Relaxed crystal structures

AlVO4 (Fd-3m), relaxed in r2SCAN:
{"group": "Fd-3m", "origin": 2, "cell": {"a": 8.061}, "sites": [["Al", "8a", 0.125, 0.125, 0.125], ["V", "8b", 0.375, 0.375, 0.375], ["O", "32e", 0.2523, 0.2523, 0.2523]]}

ZnMoO4 (Fd-3m), relaxed in r2SCAN:
{"group": "Fd-3m", "origin": 2, "cell": {"a": 8.568}, "sites": [["Zn", "8a", 0.125, 0.125, 0.125], ["Mo", "8b", 0.375, 0.375, 0.375], ["O", "32e", 0.2561, 0.2561, 0.2561]]}

ZnMoO4 (I-4), no spin, relaxed in r2SCAN:
{"group": "I-4", "cell": {"a": 5.938, "c": 8.477}, "sites": [["Zn", "2a", 0, 0, 0], ["Mo", "2c", 0, 0.5, 0.25], ["O", "8g", 0.0391, 0.2609, 0.1303]]}

LuVO4 (I41/a), relaxed in PBEsol:
{"group": "I4_1/a", "origin": 2, "cell": {"a": 4.953, "c": 10.944}, "sites": [["Lu", "4a", 0, 0.25, 0.125], ["V", "4b", 0, 0.25, 0.625], ["O", "16f", 0.1509, 0.0068, 0.2934]]}

HoVO4 (I41/a), relaxed in PBEsol:
{"group": "I4_1/a", "origin": 2, "cell": {"a": 4.986, "c": 11.061}, "sites": [["Ho", "4a", 0, 0.25, 0.125], ["V", "4b", 0, 0.25, 0.625], ["O", "16f", 0.1471, 0.0054, 0.2937]]}
